Relaxed crystal structures

NbON (P21/c), relaxed in PBE:
{"group": "P2_1/c", "cell": {"a": 5.008, "b": 5.059, "c": 5.224, "beta": 99.83}, "sites": [["Nb", "4e", 0.2066, 0.0492, 0.2801], ["O", "4e", 0.4391, 0.1787, 0.6501], ["N", "4e", 0.0559, 0.7451, 0.5251]]}

Nb2BN (Cmcm), relaxed in PBE:
{"group": "Cmcm", "cell": {"a": 3.175, "b": 17.959, "c": 3.121}, "sites": [["Nb", "4c", 0, 0.073, 0.25], ["Nb", "4c", 0, 0.3178, 0.25], ["B", "4c", 0, 0.4731, 0.25], ["N", "4c", 0, 0.1939, 0.25]]}

Ti2ON (I41/amd), relaxed in PBE:
{"group": "I4_1/amd", "origin": 1, "cell": {"a": 4.26, "c": 8.614}, "sites": [["N", "4a", 0, 0, 0], ["O", "4b", 0, 0, 0.5], ["Ti", "8e", 0, 0, 0.2364]]}

Be5O2N2 (P63/mmc), relaxed in PBE:
{"group": "P6_3/mmc", "cell": {"a": 2.793, "c": 18.654}, "sites": [["N", "2a", 0, 0, 0], ["Be", "4f", "1/3", "2/3", 0.0405], ["O", "4f", "1/3", "2/3", 0.1282], ["Be", "4e", 0, 0, 0.1579], ["N", "2b", 0, 0, 0.25], ["Be", "2c", "1/3", "2/3", 0.25]]}

Be10O7N2 (R3m), relaxed in PBE:
{"group": "R3m", "cell": {"a": 2.753, "c": 60.889}, "sites": [["N", "3a", 0, 0, 0], ["N", "3a", 0, 0, 0.7074], ["Be", "3a", 0, 0, 0.6797], ["Be", "3a", 0, 0, 0.0404], ["Be", "3a", 0, 0, 0.7358], ["Be", "3a", 0, 0, 0.1056], ["Be", "3a", 0, 0, 0.8082], ["Be", "3a", 0, 0, 0.1775], ["Be", "3a", 0, 0, 0.8802], ["Be", "3a", 0, 0, 0.2495], ["Be", "3a", 0, 0, 0.9521], ["Be", "3a", 0, 0, 0.3211], ["O", "3a", 0, 0, 0.0784], ["O", "3a", 0, 0, 0.781], ["O", "3a", 0, 0, 0.1503], ["O", "3a", 0, 0, 0.8529], ["O", "3a", 0, 0, 0.2222], ["O", "3a", 0, 0, 0.9249], ["O", "3a", 0, 0, 0.2941]]}

Be5O2N2 (P-4m2), relaxed in PBE:
{"group": "P-4m2", "cell": {"a": 2.828, "c": 7.845}, "sites": [["Be", "1a", 0, 0, 0], ["Be", "1b", 0.5, 0.5, 0], ["N", "2g", 0, 0.5, 0.1223], ["Be", "2e", 0, 0, 0.2677], ["O", "2g", 0, 0.5, 0.6166], ["Be", "1c", 0.5, 0.5, 0.5]]}

B3O3N (R3m), relaxed in PBE:
{"group": "R3m", "cell": {"a": 5.038, "c": 6.281}, "sites": [["B", "9b", 0.1623, 0.8377, 0.335], ["N", "3a", 0, 0, 0.2692], ["O", "9b", 0.8259, 0.1741, 0.9242]]}
